Relaxed structures: amorphous Ta73Ba27 oxide

A learned potential made each cell by melting and quenching, and DFT then relaxed it at 0 K.

A cell of the glass, with its volume free (Ba9O69Ta24), relaxed in r2SCAN+rVV10:
102
Lattice="11.4729 0 0 0 11.4729 0 0 0 11.4729" pbc="T T T"
O 8.353 8.197 0.006
Ta 2.592 2.905 0.069
O 10.714 5.273 0.171
Ba 9.923 0.834 0.424
O 4.044 4.125 0.48
O 4.463 11.143 0.523
O 1.94 10.8 0.56
O 1.729 4.515 1.099
O 8.225 5.675 1.135
O 9.535 3.308 1.23
Ba 5.89 8.779 1.158
O 7.23 11.399 1.298
Ta 5.842 1.088 1.437
O 5.498 5.864 1.409
O 2.984 1.887 1.573
Ta 11.352 4.049 1.653
O 9.501 9.978 1.692
Ta 3.229 5.798 1.801
Ba 10.184 7.488 1.801
O 1.66 6.981 2.045
Ta 2.843 11.427 2.103
O 0.111 2.351 2.491
O 6.706 2.394 2.537
Ta 7.039 5.673 2.689
O 3.178 9.652 2.827
O 4.656 0.512 2.904
O 3.971 7.269 2.947
O 11.1 5.169 3.029
O 9.015 0.98 3.051
O 7.6 7.321 3.14
Ta 8.53 10.612 3.085
O 1.519 0.394 3.297
O 3.409 4.744 3.346
O 0.285 8.859 3.39
O 8.302 4.51 3.539
O 6.879 9.899 3.536
Ta 2.073 8.22 3.565
Ta 8.368 2.647 3.844
O 5.802 5.21 4.099
Ta 0.357 1.688 4.323
O 9.537 9.925 4.52
Ba 4.583 2.727 4.569
Ta 4.267 6.238 4.747
O 10.098 2.648 4.785
O 2.349 6.807 4.855
Ba 4.726 10.138 4.963
O 1.428 2.871 5.136
O 1.845 9.342 5.23
O 7.385 2.237 5.279
O 5.227 7.649 5.326
Ta 11.401 9.584 5.307
O 11.29 0.202 5.378
O 3.076 0.583 5.645
Ba 0.018 5.225 5.72
Ba 7.96 8.137 5.723
O 10.78 7.945 5.824
O 4.17 5.154 6.339
O 8.862 5.566 6.494
O 5.375 0.499 6.749
O 7.731 10.599 6.995
Ba 9.252 1.423 7.156
Ta 3.471 1.031 7.335
O 3.854 2.855 7.325
O 11.179 10.077 7.339
O 5.174 9.286 7.545
O 1.815 5.398 7.727
O 1.676 1.238 7.931
O 6.419 6.73 7.874
Ta 3.462 4.681 8.035
Ta 6.3 10.923 8.045
Ta 8.028 5.643 8.074
O 7.278 3.828 8.177
O 11.063 3.174 8.252
O 8.719 7.549 8.434
O 6.882 1.077 8.941
Ta 5.276 7.972 8.922
O 4.181 11.397 8.872
O 4.045 6.375 8.994
Ta 11.314 10.257 9.136
Ta 0.81 2.306 9.242
O 6.803 9.398 9.424
O 4.949 4.072 9.452
O 9.207 5.249 9.546
O 1.69 10.043 9.528
O 11.291 0.678 9.647
O 2.298 3.713 9.58
O 9.353 10.605 9.62
Ta 6.664 2.829 9.732
Ta 8.708 8.792 9.829
O 10.799 8.575 9.957
Ba 1.079 6.47 10.067
O 4.143 9.066 10.167
O 2.731 1.313 10.446
O 8.448 2.714 10.422
O 6.05 7.103 10.514
Ta 3.24 10.778 10.473
O 6.859 4.527 10.898
Ta 5.068 5.486 10.857
O 0.604 2.705 11.24
O 5.706 2.015 11.254
Ta 8.885 4.502 11.294
O 3.476 6.518 11.447

A cell of the glass, with its volume free (Ba9O69Ta24), relaxed in r2SCAN+rVV10:
102
Lattice="11.5842 0 0 0 11.5842 0 0 0 11.5842" pbc="T T T"
O 1.245 4.581 0.291
Ta 8.446 1.533 0.445
Ta 2.104 2.847 0.432
O 8.308 5.66 0.673
O 5.348 11.334 0.756
Ta 0.016 0.015 0.999
O 0.59 1.78 0.974
O 9.584 3.06 1.104
Ta 1.334 6.343 1.106
Ta 5.631 9.312 1.137
O 9.756 0.169 1.187
O 3.245 1.426 1.193
O 3.265 6.056 1.176
O 10.992 6.196 1.549
O 5.445 7.4 1.455
Ta 9.594 4.841 1.638
O 5.207 3.288 1.677
O 7.123 1.415 1.835
Ta 5.039 1.473 1.809
O 3.783 9.292 1.765
O 7.141 9.541 2.157
O 0.507 10.358 2.222
Ba 9.799 8.78 2.331
O 2.178 3.401 2.512
Ta 3.736 7.44 2.517
O 1.784 7.359 2.704
O 11.233 3.999 3.285
O 8.667 4.687 3.285
O 4.907 1.156 3.65
O 0.326 1.291 3.652
Ba 6.025 4.252 3.932
O 4.232 6.3 3.948
Ba 7.281 11.326 3.955
Ta 1.347 2.979 4.099
O 4.416 8.752 4.069
Ba 2.303 10.639 4.13
O 9.815 10.809 4.229
O 8.993 1.97 4.378
O 6.717 6.659 4.408
Ta 9.876 3.615 4.528
O 9.348 7.659 4.572
O 2.631 1.786 4.907
Ta 10.652 0.689 5.012
Ta 5.215 7.553 5.276
O 1.814 4.37 5.404
O 11.226 2.754 5.639
Ta 8.345 6.573 5.645
O 4.312 3.593 5.725
O 9.548 4.988 5.747
Ta 4.399 1.601 5.785
O 6.412 1.682 5.781
O 6.984 8.221 6.109
O 0.277 11.431 6.083
O 3.966 11.375 6.131
O 7.023 5.078 6.449
O 0.012 7.546 6.414
O 4.598 6.161 6.486
O 2.128 9.372 6.508
Ba 9.823 9.418 6.61
O 9.394 0.613 6.719
O 7.09 10.787 6.655
Ta 3.131 4.672 6.839
O 4.673 8.842 6.793
Ta 7.591 1.058 7.166
O 2.182 6.263 7.436
O 8.918 7.004 7.354
Ba 11.289 5.018 7.648
Ta 1.279 7.968 7.612
O 4.452 1.891 7.65
Ta 3.382 10.2 7.748
O 8.319 2.803 7.773
Ta 6.511 9.209 7.753
Ta 6.027 5.561 7.925
O 2.291 3.372 7.981
O 4.492 4.586 8.423
O 2.676 0.247 8.516
O 0.031 9.585 8.517
O 6.177 7.342 8.565
Ba 11.555 0.672 8.652
O 5.183 10.373 8.704
O 7.99 9.413 8.792
O 6.936 0.739 8.867
O 2.551 9.025 9.006
Ta 3.317 2.084 9.24
O 0.307 7.222 9.206
O 7.101 4.839 9.337
Ta 8.48 3.338 9.586
O 9.792 4.595 9.704
Ba 8.65 7.128 9.954
O 4.678 1.067 10.234
O 9.484 1.815 10.251
O 1.647 1.941 10.263
Ta 0.316 8.876 10.303
Ta 6.006 11.312 10.329
O 3.557 3.339 10.773
O 6.011 9.368 10.883
O 0.5 10.792 10.943
O 7.337 2.891 11.125
O 7.669 0.014 11.155
O 10.323 8.685 11.165
Ba 5.463 5.059 11.488
O 1.389 7.781 11.542
